Relaxed structures from a DFT study of an O vacancy holding one H in amorphous In-Zn oxide (In:Zn = 1:2)

They can include metastable forms and reference structures, such as a clean host or a free molecule. Learned potentials proposed many of the starting structures, and made any amorphous part.

A periodic cell (HIn24O83Zn48, charge -1), relaxed in HSE06:
156
Lattice="12.4829 0 0 0 12.4829 0 0 0 12.4829" pbc="T T T"
Zn 2.672 0.005 0.099
H 0.532 5.832 0.141
O 12.225 11.875 0.147
In 4.837 7.892 0.301
O 11.596 2.917 0.572
O 2.518 4.365 0.581
In 8.276 9.017 0.645
O 8.158 3.799 0.673
O 8.915 6.892 0.788
O 11.775 8.34 0.773
O 7.448 11.08 0.842
Zn 5.549 11.368 0.843
O 9.388 0.721 0.888
Zn 11.289 0.991 0.877
O 2.801 7.711 0.954
O 2.277 10.766 1.03
O 2.226 1.562 1.081
O 5.729 6.03 1.13
O 5.145 2.734 1.168
Zn 9.964 3.706 1.315
In 0.46 4.404 1.316
Zn 4.298 4.547 1.397
O 11.055 5.478 1.524
O 5.098 9.604 1.718
Zn 6.864 3.15 2.063
In 0.593 11.466 2.13
Zn 3.808 1.674 2.194
In 8.274 12.231 2.397
Zn 12.442 7.923 2.469
O 4.714 12.395 2.456
O 12.188 0.782 2.682
O 8.437 8.956 2.713
In 9.494 6.238 2.814
Zn 2.45 7.279 2.809
In 3.515 10.634 2.795
O 3.593 5.654 3.042
Zn 6.544 9.416 3.11
O 7.451 1.535 3.155
O 9.564 4.064 3.182
Zn 5.595 6.119 3.161
O 12.288 9.839 3.238
O 0.602 3.878 3.314
Zn 1.137 1.864 3.43
O 6.119 4.287 3.491
O 9.759 11.497 3.545
O 10.903 7.508 3.738
O 1.994 11.789 3.658
O 3.012 2.436 3.815
In 10.175 9.523 3.826
Zn 5.853 0.536 3.949
O 2.898 8.952 3.917
O 6.82 11.239 3.91
O 5.713 7.862 4.002
Zn 11 0.285 4.151
Zn 8.762 2.59 4.174
Zn 11.295 3.848 4.161
Zn 0.529 6.431 4.314
In 2.631 4.423 4.373
O 8.439 6.364 4.54
Zn 1.105 9.344 4.712
O 10.58 2.103 4.789
Zn 7.012 7.319 5.333
Zn 4.284 8.484 5.278
In 5.935 3.703 5.447
O 5.329 1.558 5.508
O 1.051 1.666 5.525
Zn 1.29 12.144 5.451
O 10.904 5.117 5.61
O 1.281 5.233 5.735
Zn 7.2 10.796 5.704
Zn 10.961 7.368 5.842
O 0.415 7.779 5.761
O 7.929 3.124 5.86
O 10.293 9.389 5.927
O 11.711 12.155 5.866
In 3.132 1.847 5.962
O 3.898 3.877 6.047
In 8.822 5.15 6.219
O 3.784 6.932 6.288
O 7.172 8.997 6.329
O 1.135 10.393 6.343
O 6.62 5.604 6.373
O 3.237 12.342 6.522
In 11.594 1.619 6.583
O 4.585 9.915 6.617
Zn 5.158 0.038 6.907
Zn 7.991 1.445 6.91
Zn 11.663 10.499 6.872
Zn 12.21 4.858 7.006
In 1.856 6.897 7.037
O 7.117 12.171 7.017
O 9.644 6.96 7.238
Zn 8.9 8.75 7.162
Zn 5.177 6.283 7.463
In 2.812 10.447 7.525
O 9.824 1.353 7.659
O 12.071 3.176 7.877
Zn 5.948 9.407 7.939
Zn 3.422 4.128 7.967
O 2.685 2.325 8.134
O 8.917 4.653 8.292
O 12.312 6.34 8.393
O 2.107 8.551 8.415
O 5.105 0.797 8.742
O 5.289 4.502 8.689
O 2.595 5.686 8.658
O 7.458 2.021 8.761
Zn 9.278 2.889 8.787
O 11.577 10.073 8.777
O 5.392 7.671 8.858
O 8.253 9.043 8.942
O 12.211 0.499 9.164
In 0.893 2.241 9.184
Zn 5.66 2.609 9.155
Zn 7.205 4.947 9.226
In 10.01 6.305 9.215
O 2.719 11.355 9.395
In 7.005 12.431 9.377
Zn 10.314 0.638 9.451
Zn 3.375 0.852 9.477
In 0.224 8.379 9.525
O 5.962 10.63 9.462
Zn 0.894 5.421 9.815
In 3.439 7.486 9.772
In 9.812 9.85 9.929
Zn 6.989 8.036 10.041
O 9.002 11.847 10.011
O 8.052 6.384 10.283
O 10.779 7.937 10.393
In 0.788 11.687 10.355
Zn 4.365 10.761 10.495
O 9.873 2.328 10.567
O 0.822 3.666 10.668
O 1.458 7.094 10.729
O 1.907 0.973 10.821
O 4.154 2.693 10.802
Zn 4.776 4.543 10.776
O 10.829 5.273 10.852
O 6.727 4.106 10.975
O 0.648 9.795 11.106
Zn 11.333 3.46 11.169
O 3.802 9.048 11.226
O 4.135 6.225 11.336
O 7.051 0.945 11.378
Zn 8.088 2.605 11.522
Zn 2.381 2.732 11.917
O 4.486 12.179 11.928
Zn 5.31 1.602 11.991
O 6.747 8.19 11.984
O 9.663 10.091 12.014
Zn 8.605 12.114 11.969
In 7.427 5.705 12.273
Zn 2.29 6.177 12.284
In 10.913 6.749 12.289
Zn 2.109 9.193 12.285
Zn 11.576 10.037 12.43

A periodic cell (HIn24O83Zn48, charge +1), relaxed in r2SCAN:
156
Lattice="12.4829 0 0 0 12.4829 0 0 0 12.4829" pbc="T T T"
Zn 2.156 9.252 0.011
Zn 1.92 6.434 0.149
O 12.249 11.828 0.132
Zn 2.683 0.228 0.224
In 4.971 7.886 0.26
O 2.477 4.555 0.382
O 11.497 2.9 0.55
O 8.01 3.591 0.619
In 8.566 9.002 0.644
O 9.09 6.429 0.745
Zn 11.387 0.922 0.838
Zn 5.615 11.406 0.844
O 9.427 0.878 0.924
O 10.782 8.557 0.902
O 7.517 11.054 0.881
O 0.075 6.043 0.992
H 0.861 8.712 1.015
O 2.131 1.881 1.077
O 5.035 2.821 1.094
O 3.061 7.666 1.142
O 2.328 10.95 1.056
Zn 4.232 4.689 1.212
O 5.808 5.962 1.157
Zn 9.655 2.928 1.303
In 0.672 3.946 1.261
O 5.103 9.675 1.744
Zn 6.735 3.055 2.022
Zn 12.324 7.917 2.049
Zn 3.792 1.798 2.212
In 0.537 11.304 2.171
In 8.318 12.205 2.423
O 4.735 0.04 2.466
O 12.216 0.713 2.642
O 8.416 8.636 2.717
In 9.319 6.16 2.783
In 3.557 10.775 2.837
O 9.702 4.048 2.935
Zn 3.45 7.506 3.025
Zn 6.575 9.345 3.041
O 7.458 1.508 3.141
O 3.629 5.557 3.073
Zn 5.707 5.91 3.144
O 9.955 11.25 3.184
O 0.624 3.786 3.315
O 12.351 9.63 3.277
O 11.093 7.159 3.41
Zn 1.189 1.687 3.489
O 6.335 4.182 3.573
O 1.947 11.846 3.678
In 10.23 9.251 3.754
O 3.009 2.408 3.867
O 5.547 7.767 3.866
O 6.875 11.194 3.879
Zn 10.922 0.161 4.031
Zn 5.879 0.544 3.985
Zn 11.315 3.663 4.025
Zn 8.683 2.714 4.115
O 3.006 9.076 4.066
In 2.51 4.414 4.388
O 10.464 1.985 4.613
O 8.461 6.379 4.584
Zn 12.097 6.267 4.803
Zn 1.141 9.314 4.751
Zn 6.859 7.192 5.226
In 5.915 3.671 5.539
Zn 4.415 8.668 5.484
Zn 1.291 12.141 5.506
O 5.329 1.515 5.567
O 1.011 1.7 5.553
O 10.924 4.836 5.593
O 1.183 5.274 5.748
Zn 7.186 10.742 5.691
O 0.383 7.796 5.775
O 10.185 9.384 5.842
O 11.68 12.174 5.755
O 7.955 3.119 5.864
In 3.134 1.852 6.015
O 3.849 3.909 6.064
In 8.875 5.162 6.231
O 6.981 8.901 6.19
O 3.839 7.035 6.308
In 11.519 1.674 6.443
O 6.62 5.595 6.398
O 1.083 10.378 6.385
O 3.115 12.335 6.551
O 4.633 10.111 6.797
Zn 11.571 10.615 6.776
Zn 7.948 1.392 6.857
Zn 11.313 7.963 6.911
Zn 5.086 12.334 6.879
In 1.896 6.892 7.018
Zn 8.716 8.616 6.973
O 7.099 12.108 6.996
Zn 12.223 4.786 7.092
O 9.691 6.962 7.278
Zn 5.195 6.314 7.511
O 9.809 1.306 7.569
In 2.731 10.458 7.638
O 11.959 3.12 7.928
Zn 3.371 4.142 7.995
Zn 6 9.427 8.08
O 2.656 2.329 8.16
O 8.933 4.628 8.282
O 12.298 6.427 8.308
O 11.349 9.571 8.39
O 2.101 8.526 8.48
O 5.268 4.5 8.629
O 5.069 0.76 8.67
O 7.44 2.017 8.717
Zn 9.296 2.842 8.696
O 2.529 5.684 8.701
O 8.082 8.966 8.793
O 5.364 7.688 8.906
Zn 5.62 2.588 9.039
Zn 7.191 4.907 9.149
O 12.224 0.346 9.213
In 0.836 2.155 9.162
In 9.952 6.279 9.26
In 6.971 12.415 9.334
Zn 10.332 0.595 9.363
Zn 3.378 0.842 9.486
O 2.709 11.364 9.512
In 0.228 8.352 9.598
O 5.958 10.617 9.632
In 9.671 9.821 9.753
O 8.975 11.845 9.811
Zn 0.814 5.395 9.867
In 3.406 7.446 9.875
Zn 6.964 7.963 10.101
O 8.042 6.319 10.276
O 10.713 7.95 10.436
O 9.859 2.289 10.503
Zn 4.337 10.787 10.61
In 0.846 11.739 10.598
O 4.202 2.71 10.73
O 0.8 3.609 10.66
Zn 4.799 4.568 10.718
O 11.053 5.273 10.749
O 1.375 7.016 10.85
O 1.947 1.039 10.874
O 6.737 4.034 10.871
Zn 11.288 3.414 11.132
O 0.549 9.773 11.117
Zn 8.035 2.559 11.346
O 4.366 6.276 11.323
O 3.737 9.064 11.323
O 7.061 0.868 11.37
Zn 2.458 2.868 11.727
O 9.579 10.311 11.798
Zn 8.599 12.118 11.93
Zn 5.334 1.624 11.964
O 4.469 12.259 12.012
O 6.949 8.139 12.068
In 10.966 6.733 12.232
In 7.432 5.552 12.252
Zn 11.451 10.033 12.335

A periodic cell (HIn24O83Zn48, charge +1), relaxed in HSE06:
156
Lattice="12.4829 0 0 0 12.4829 0 0 0 12.4829" pbc="T T T"
Zn 1.918 6.437 0.133
O 12.264 11.816 0.143
Zn 2.695 0.206 0.208
In 4.968 7.873 0.239
O 2.444 4.548 0.4
O 11.507 2.906 0.551
O 8.009 3.568 0.617
In 8.554 9.037 0.648
Zn 11.409 0.919 0.849
O 9.089 6.378 0.768
O 9.446 0.865 0.941
O 10.747 8.547 0.873
O 7.524 11.071 0.898
Zn 5.611 11.398 0.864
O 0.051 6.06 0.969
H 0.837 8.727 0.977
O 2.146 1.848 1.069
O 5.029 2.812 1.106
O 5.8 5.951 1.136
O 3.067 7.664 1.123
O 2.334 10.941 1.06
Zn 4.212 4.669 1.226
Zn 9.655 2.914 1.305
In 0.633 3.997 1.269
O 5.097 9.666 1.75
Zn 6.73 3.046 2.028
Zn 12.289 7.934 2.024
Zn 3.781 1.783 2.216
In 0.555 11.301 2.167
In 8.326 12.204 2.436
O 4.722 0.025 2.48
O 12.229 0.693 2.652
O 8.425 8.669 2.71
In 9.339 6.14 2.793
In 3.555 10.76 2.831
O 9.705 4.036 2.937
Zn 3.454 7.503 3
Zn 6.574 9.347 3.043
O 7.473 1.501 3.144
O 3.622 5.554 3.073
Zn 5.704 5.909 3.127
O 0.615 3.8 3.307
O 12.331 9.64 3.261
O 9.922 11.261 3.253
O 11.083 7.168 3.406
Zn 1.171 1.718 3.49
O 6.327 4.182 3.574
O 1.947 11.79 3.687
In 10.223 9.258 3.764
O 2.996 2.421 3.866
O 5.559 7.759 3.874
O 6.867 11.194 3.886
Zn 5.887 0.538 3.984
Zn 11.308 3.664 4.043
O 3.002 9.063 4.046
Zn 10.946 0.156 4.053
Zn 8.692 2.705 4.131
In 2.515 4.417 4.39
O 10.477 1.984 4.632
O 8.456 6.361 4.574
Zn 1.138 9.324 4.736
Zn 12.101 6.287 4.801
Zn 6.875 7.205 5.234
O 1.018 1.694 5.547
In 5.918 3.677 5.53
Zn 4.387 8.651 5.471
Zn 1.304 12.143 5.508
O 5.324 1.528 5.557
O 10.916 4.862 5.589
O 1.192 5.282 5.729
Zn 7.183 10.747 5.694
O 0.391 7.801 5.775
O 10.203 9.37 5.845
O 11.693 12.18 5.783
O 7.95 3.132 5.867
In 3.134 1.853 6.001
O 3.854 3.899 6.052
In 8.868 5.173 6.236
O 7.008 8.908 6.211
O 3.822 7.028 6.314
O 6.615 5.597 6.392
O 1.099 10.377 6.383
In 11.528 1.668 6.45
O 3.128 12.348 6.561
O 4.616 10.091 6.783
Zn 11.586 10.6 6.772
Zn 7.954 1.401 6.873
Zn 11.326 7.954 6.932
Zn 5.092 12.369 6.898
In 1.889 6.892 7.022
Zn 8.738 8.619 6.998
O 7.096 12.119 6.994
Zn 12.225 4.79 7.074
O 9.7 6.953 7.294
Zn 5.184 6.31 7.506
O 9.818 1.334 7.573
In 2.737 10.456 7.629
O 11.996 3.115 7.9
Zn 3.377 4.131 7.985
Zn 5.987 9.412 8.066
O 2.649 2.323 8.151
O 8.916 4.647 8.283
O 12.333 6.433 8.29
O 11.353 9.566 8.398
O 2.103 8.525 8.478
O 5.269 4.492 8.629
O 5.082 0.762 8.696
O 7.446 2.013 8.731
Zn 9.288 2.861 8.697
O 2.548 5.685 8.688
O 8.116 8.947 8.824
O 5.368 7.68 8.91
Zn 5.63 2.585 9.08
O 12.224 0.366 9.228
In 0.841 2.158 9.159
Zn 7.182 4.913 9.164
In 9.914 6.295 9.276
In 6.982 12.409 9.335
Zn 10.326 0.615 9.363
Zn 3.368 0.839 9.463
O 2.707 11.361 9.495
In 0.233 8.349 9.597
O 5.965 10.62 9.6
Zn 0.839 5.401 9.847
In 9.685 9.827 9.76
O 8.984 11.842 9.802
In 3.408 7.453 9.864
Zn 6.967 7.972 10.118
O 8.028 6.314 10.313
O 10.719 7.947 10.428
O 9.862 2.306 10.498
O 0.793 3.611 10.64
Zn 4.349 10.787 10.592
In 0.846 11.742 10.579
O 4.189 2.719 10.744
Zn 4.793 4.577 10.708
O 11.018 5.286 10.745
O 1.385 7.023 10.833
O 1.943 1.027 10.862
O 6.729 4.031 10.878
Zn 11.29 3.433 11.134
O 0.539 9.79 11.085
Zn 8.033 2.551 11.336
O 4.343 6.282 11.315
O 3.75 9.061 11.308
O 7.061 0.863 11.363
Zn 2.44 2.851 11.746
O 9.577 10.317 11.794
Zn 8.599 12.125 11.938
Zn 5.323 1.619 11.963
O 4.483 12.245 12.01
O 6.944 8.177 12.086
In 10.93 6.732 12.224
In 7.437 5.518 12.273
Zn 11.457 10.026 12.324
Zn 2.169 9.261 12.479

A periodic cell (HIn24O83Zn48, charge +1), relaxed in r2SCAN:
156
Lattice="12.4829 0 0 0 12.4829 0 0 0 12.4829" pbc="T T T"
O 12.272 11.835 0.093
Zn 2.664 0.114 0.167
In 4.848 7.876 0.327
O 2.578 4.359 0.406
O 11.496 2.769 0.507
O 8.047 3.715 0.644
In 8.349 9.007 0.639
O 9.178 6.697 0.715
Zn 11.302 0.835 0.815
O 11.867 8.37 0.816
O 7.487 11.081 0.838
Zn 5.574 11.379 0.85
O 9.364 0.884 0.943
O 0.057 5.521 0.874
O 2.784 7.715 0.984
O 2.151 1.74 1.072
O 5.076 2.736 1.131
O 2.274 10.834 1.05
In 0.827 3.49 1.24
O 5.759 6.005 1.155
Zn 9.688 2.969 1.28
Zn 4.306 4.59 1.308
H 0.25 5.948 1.73
O 5.11 9.625 1.718
Zn 6.764 3.144 2.051
Zn 3.801 1.721 2.23
In 0.556 11.379 2.188
In 8.264 12.219 2.436
Zn 0.144 7.976 2.513
O 4.726 12.447 2.464
O 12.193 0.752 2.637
O 8.427 8.71 2.696
In 9.321 6.208 2.764
In 3.535 10.69 2.833
O 9.723 4.082 2.911
Zn 2.489 7.32 2.886
O 3.527 5.629 3.004
O 7.445 1.555 3.148
Zn 6.552 9.361 3.096
Zn 5.527 6.085 3.181
O 9.896 11.306 3.238
O 0.654 3.71 3.297
O 12.318 9.776 3.346
O 6.134 4.281 3.517
O 10.988 7.286 3.458
Zn 1.184 1.641 3.603
O 1.984 11.906 3.671
In 10.195 9.323 3.819
O 3.024 2.396 3.864
O 6.863 11.213 3.887
Zn 10.919 0.192 4.047
Zn 5.856 0.559 3.975
Zn 11.344 3.715 4.008
O 5.673 7.842 3.989
O 2.942 9.01 3.985
Zn 8.734 2.711 4.102
In 2.525 4.415 4.359
O 8.417 6.319 4.547
O 10.505 2.031 4.637
Zn 12.247 6.319 4.667
Zn 1.15 9.312 4.787
Zn 6.949 7.245 5.32
Zn 4.355 8.575 5.34
In 5.936 3.723 5.496
O 10.96 4.937 5.526
Zn 1.318 12.139 5.524
O 5.361 1.539 5.561
O 1.039 1.684 5.623
O 1.207 5.256 5.738
Zn 7.194 10.756 5.698
O 7.97 3.143 5.827
O 0.391 7.808 5.82
O 11.688 12.178 5.758
O 10.213 9.423 5.908
In 3.176 1.864 6.017
O 3.868 3.922 6.052
In 8.914 5.183 6.221
O 3.845 6.998 6.317
O 7.067 8.947 6.292
O 6.664 5.6 6.442
O 1.097 10.398 6.398
In 11.512 1.656 6.477
O 3.167 12.342 6.559
O 4.621 10.034 6.69
Zn 7.938 1.435 6.849
Zn 11.592 10.634 6.822
Zn 11.291 7.907 6.859
Zn 5.127 12.356 6.865
Zn 12.217 4.794 7.028
In 1.907 6.868 7.004
O 7.128 12.129 7.006
Zn 8.782 8.72 7.106
O 9.664 6.989 7.296
Zn 5.21 6.31 7.5
O 9.795 1.281 7.606
In 2.782 10.428 7.593
O 11.94 3.147 7.914
Zn 3.393 4.165 7.978
Zn 5.965 9.421 8.018
O 2.68 2.343 8.16
O 8.96 4.636 8.276
O 12.263 6.412 8.3
O 2.109 8.514 8.459
O 11.382 9.674 8.479
O 5.097 0.759 8.659
O 7.442 2.035 8.72
Zn 9.3 2.853 8.703
O 5.271 4.524 8.661
O 2.512 5.68 8.704
O 5.375 7.679 8.907
O 8.152 9.04 8.902
Zn 5.616 2.594 9.043
In 0.841 2.18 9.121
Zn 7.211 4.943 9.139
O 12.209 0.385 9.193
In 9.98 6.282 9.269
In 7.003 12.422 9.337
Zn 10.312 0.615 9.42
Zn 3.379 0.797 9.403
O 2.721 11.345 9.464
In 0.239 8.356 9.558
O 5.963 10.624 9.559
Zn 0.764 5.384 9.827
In 3.415 7.453 9.821
In 9.749 9.814 9.889
O 9.011 11.833 10.01
Zn 6.971 8.003 10.071
O 8.069 6.369 10.253
O 10.763 7.944 10.438
O 9.833 2.318 10.523
In 0.846 11.739 10.518
O 0.823 3.597 10.649
Zn 4.359 10.77 10.566
O 4.288 2.704 10.708
Zn 4.831 4.596 10.737
O 1.985 1.021 10.833
O 11.068 5.274 10.772
O 6.756 4.147 10.91
O 1.292 6.991 10.857
Zn 11.296 3.418 11.147
O 0.647 9.775 11.084
O 3.785 9.043 11.265
O 7.058 0.922 11.357
Zn 8.002 2.638 11.366
O 4.136 6.227 11.372
Zn 2.541 2.829 11.6
Zn 5.331 1.589 11.983
O 6.832 8.068 12.043
O 9.684 10.125 11.998
O 4.46 12.216 11.991
Zn 8.577 12.169 11.97
In 11.151 6.767 12.222
In 7.473 5.688 12.261
Zn 2.109 9.22 12.341
Zn 2.197 6.176 12.375
Zn 11.577 10.004 12.406

A periodic cell (HIn24O83Zn48, charge +1), relaxed in HSE06:
156
Lattice="12.4829 0 0 0 12.4829 0 0 0 12.4829" pbc="T T T"
Zn 2.472 0.034 0.014
In 4.861 7.876 0.31
O 12.237 11.796 0.299
O 2.534 4.39 0.447
O 11.492 2.759 0.528
In 8.325 9.058 0.643
O 8.045 3.731 0.671
O 9.178 6.691 0.78
O 11.829 8.323 0.795
O 7.458 11.13 0.84
Zn 5.52 11.391 0.84
Zn 11.288 0.834 0.895
O 2.118 1.748 0.945
O 12.382 5.482 0.91
O 9.343 0.904 0.988
O 2.797 7.724 0.965
O 5.761 6.018 1.139
O 2.275 10.831 1.077
O 5.041 2.716 1.151
Zn 9.695 3.001 1.305
In 0.794 3.521 1.269
Zn 4.295 4.574 1.326
H 0.193 5.955 1.702
O 5.105 9.618 1.706
Zn 6.743 3.122 2.053
Zn 3.708 1.659 2.169
In 0.573 11.424 2.239
Zn 12.467 7.987 2.525
In 8.225 12.239 2.452
O 4.69 12.43 2.465
O 12.208 0.793 2.732
O 8.417 8.85 2.688
In 9.384 6.199 2.814
Zn 2.492 7.282 2.818
In 3.521 10.658 2.816
O 9.757 4.086 2.949
O 3.573 5.613 3.01
Zn 6.527 9.384 3.1
O 7.454 1.569 3.18
Zn 5.585 6.085 3.163
O 0.658 3.765 3.327
O 12.281 9.802 3.329
O 9.821 11.44 3.386
O 6.104 4.261 3.511
Zn 1.091 1.749 3.712
O 10.864 7.42 3.655
O 1.992 11.796 3.73
O 2.99 2.352 3.85
In 10.15 9.47 3.818
O 2.909 8.96 3.928
O 6.816 11.228 3.906
Zn 5.826 0.561 3.961
O 5.707 7.832 4.001
Zn 8.79 2.688 4.134
Zn 11.353 3.836 4.125
Zn 10.948 0.262 4.152
Zn 0.569 6.407 4.308
In 2.644 4.37 4.362
O 8.356 6.256 4.522
O 10.572 2.109 4.762
Zn 1.131 9.319 4.768
Zn 4.294 8.45 5.278
Zn 6.99 7.285 5.354
In 5.939 3.71 5.476
Zn 1.301 12.106 5.55
O 5.353 1.55 5.55
O 10.894 5.104 5.557
O 1.057 1.626 5.691
O 1.285 5.198 5.717
O 0.419 7.743 5.748
Zn 7.129 10.752 5.714
O 7.949 3.133 5.829
Zn 10.98 7.321 5.823
O 11.686 12.126 5.845
O 10.311 9.348 5.911
In 3.172 1.825 6.018
O 3.894 3.868 6.053
In 8.822 5.137 6.238
O 3.759 6.951 6.345
O 7.189 8.957 6.337
O 6.617 5.596 6.417
O 1.133 10.351 6.409
O 3.239 12.306 6.548
In 11.537 1.581 6.607
O 4.663 9.903 6.597
Zn 7.939 1.438 6.881
Zn 11.647 10.478 6.869
Zn 5.164 12.461 6.906
Zn 12.195 4.825 6.963
O 7.118 12.137 7.023
In 1.822 6.845 7.077
O 9.651 6.945 7.211
Zn 8.914 8.737 7.165
Zn 5.169 6.295 7.491
In 2.876 10.351 7.489
O 9.763 1.323 7.647
O 12 3.18 7.879
Zn 3.408 4.147 7.974
Zn 5.985 9.386 7.981
O 2.692 2.326 8.152
O 8.925 4.655 8.293
O 12.339 6.347 8.333
O 2.115 8.502 8.47
O 5.093 0.76 8.728
O 7.417 2.027 8.746
Zn 9.248 2.88 8.748
O 5.283 4.515 8.679
O 2.569 5.67 8.73
O 11.658 10.159 8.832
O 5.419 7.663 8.907
O 8.29 9.067 8.949
O 12.168 0.513 9.039
In 0.863 2.232 9.131
Zn 5.603 2.595 9.098
Zn 7.208 4.992 9.195
In 10.033 6.303 9.186
O 2.752 11.27 9.332
Zn 3.34 0.754 9.381
In 7.002 12.423 9.364
Zn 10.285 0.661 9.453
O 5.979 10.613 9.507
In 0.251 8.355 9.551
Zn 0.791 5.377 9.835
In 3.441 7.459 9.809
In 9.831 9.893 9.951
In 0.764 11.559 10.036
Zn 7.047 8.024 10.061
O 9 11.876 10.079
O 8.133 6.391 10.281
O 10.801 7.959 10.351
Zn 4.374 10.764 10.528
O 9.807 2.349 10.554
O 1.869 0.872 10.722
O 4.225 2.72 10.738
O 0.82 3.591 10.682
Zn 4.811 4.598 10.741
O 11.02 5.285 10.757
O 1.304 6.998 10.852
O 6.741 4.194 10.951
O 0.696 9.808 11.106
Zn 11.282 3.442 11.179
O 3.82 9.038 11.249
O 7.006 0.956 11.37
Zn 7.967 2.664 11.402
O 4.139 6.244 11.369
Zn 2.49 2.777 11.639
Zn 5.252 1.567 11.989
O 6.849 8.09 12.048
O 9.716 10.088 12.036
O 4.388 12.198 11.964
Zn 8.54 12.247 12.005
In 11.101 6.765 12.182
In 7.496 5.71 12.287
Zn 2.245 6.189 12.331
Zn 2.151 9.262 12.331
Zn 11.632 10.011 12.436

A periodic cell (HIn24O83Zn48, charge +1), relaxed in r2SCAN:
156
Lattice="12.4829 0 0 0 12.4829 0 0 0 12.4829" pbc="T T T"
Zn 2.473 0.098 0.024
In 4.893 7.935 0.345
O 12.259 11.833 0.255
O 11.43 2.692 0.47
O 2.492 4.473 0.507
In 8.466 8.967 0.645
O 8.045 3.747 0.683
O 9.159 6.739 0.751
O 7.443 11.106 0.849
Zn 5.535 11.438 0.812
Zn 11.221 0.798 0.853
O 11.548 8.432 0.882
O 9.301 0.9 0.973
O 2.107 1.804 0.968
O 2.816 7.798 0.967
O 5.02 2.779 1.144
O 2.286 10.894 1.092
In 0.699 3.516 1.194
O 12.082 5.393 1.157
O 5.728 6.057 1.169
Zn 9.686 2.997 1.311
Zn 4.259 4.628 1.391
O 5.084 9.681 1.716
Zn 6.74 3.147 2.047
Zn 3.706 1.758 2.204
In 0.572 11.491 2.224
O 4.682 0.032 2.443
In 8.212 12.236 2.448
Zn 12.47 8.12 2.496
O 12.202 0.877 2.719
Zn 0.514 5.883 2.746
In 9.474 6.162 2.747
O 8.413 8.89 2.714
Zn 2.5 7.386 2.843
In 3.54 10.742 2.841
O 9.771 4.041 2.974
O 3.546 5.694 3.092
Zn 6.536 9.424 3.06
O 7.437 1.592 3.177
Zn 5.579 6.123 3.191
O 0.653 3.992 3.333
O 12.317 9.871 3.358
O 9.843 11.467 3.395
O 6.073 4.286 3.484
O 10.91 7.438 3.627
Zn 1.163 1.693 3.703
O 1.986 11.91 3.742
In 10.152 9.479 3.823
O 2.951 2.467 3.871
O 6.786 11.264 3.892
Zn 5.813 0.597 3.953
O 5.705 7.879 3.998
O 2.937 9.016 3.954
Zn 8.8 2.66 4.129
Zn 10.97 0.283 4.166
Zn 11.357 3.817 4.183
In 2.599 4.501 4.512
O 8.452 6.282 4.49
Zn 1.162 9.368 4.748
O 10.579 2.104 4.8
H 0.755 6.962 4.94
Zn 7.066 7.318 5.272
Zn 4.339 8.495 5.314
O 5.316 1.542 5.547
In 5.944 3.704 5.453
O 10.905 5.065 5.609
O 0.531 7.632 5.611
Zn 1.304 12.107 5.599
O 1.034 1.668 5.689
Zn 10.989 7.175 5.665
Zn 7.13 10.78 5.689
O 7.948 3.123 5.816
O 10.426 9.291 5.904
O 11.722 12.116 5.858
In 3.151 1.877 6.061
O 3.953 3.899 6.111
O 1.447 5.027 6.146
In 8.817 5.132 6.234
O 6.636 5.629 6.334
O 7.256 8.981 6.276
O 3.771 7.027 6.42
O 1.143 10.282 6.429
O 4.72 9.972 6.623
O 3.174 12.321 6.555
In 11.544 1.579 6.661
Zn 7.914 1.442 6.865
Zn 11.658 10.48 6.896
Zn 5.126 12.421 6.874
Zn 12.206 4.799 7.018
O 7.093 12.149 7.013
Zn 8.983 8.724 7.112
In 1.842 6.823 7.197
O 9.706 6.938 7.181
Zn 5.238 6.298 7.455
In 2.897 10.353 7.527
O 9.728 1.307 7.642
O 11.89 3.197 7.993
Zn 3.317 4.243 7.974
Zn 6.118 9.444 7.972
O 2.656 2.39 8.18
O 8.88 4.667 8.298
O 12.396 6.426 8.361
O 2.131 8.513 8.562
O 5.046 0.798 8.68
O 7.374 2.077 8.721
Zn 9.243 2.892 8.724
O 5.26 4.578 8.684
O 2.585 5.726 8.945
O 5.524 7.697 8.855
O 8.264 9.09 8.872
O 11.685 10.188 8.854
O 12.148 0.529 9.024
Zn 5.543 2.646 9.011
In 0.833 2.267 9.196
Zn 7.183 4.987 9.223
In 9.992 6.333 9.191
In 6.971 0 9.357
Zn 3.324 0.805 9.414
O 2.747 11.303 9.357
Zn 10.267 0.67 9.458
O 5.978 10.647 9.515
In 0.226 8.347 9.608
In 3.621 7.528 9.762
Zn 0.725 5.385 9.91
In 9.803 9.921 9.921
O 8.962 11.897 10.036
Zn 7.087 8.064 10.079
In 0.743 11.573 10.063
O 8.102 6.402 10.272
O 10.737 7.997 10.364
O 9.748 2.341 10.543
Zn 4.378 10.826 10.531
O 1.849 0.902 10.742
O 4.202 2.746 10.732
O 10.992 5.273 10.707
O 0.805 3.611 10.778
Zn 4.776 4.629 10.751
O 6.7 4.208 10.984
O 0.711 9.801 11.149
Zn 11.198 3.452 11.166
O 0.885 6.926 11.154
O 3.847 9.082 11.243
O 6.989 0.961 11.383
Zn 7.94 2.673 11.414
O 4.122 6.298 11.383
Zn 2.509 2.854 11.677
Zn 5.253 1.619 11.993
O 6.87 8.119 12.049
O 9.684 10.215 12.011
O 4.375 12.246 11.963
Zn 8.523 12.182 11.995
In 11.309 6.732 12.188
In 7.486 5.736 12.298
Zn 2.273 6.261 12.317
Zn 2.196 9.336 12.345
Zn 11.607 10.054 12.415
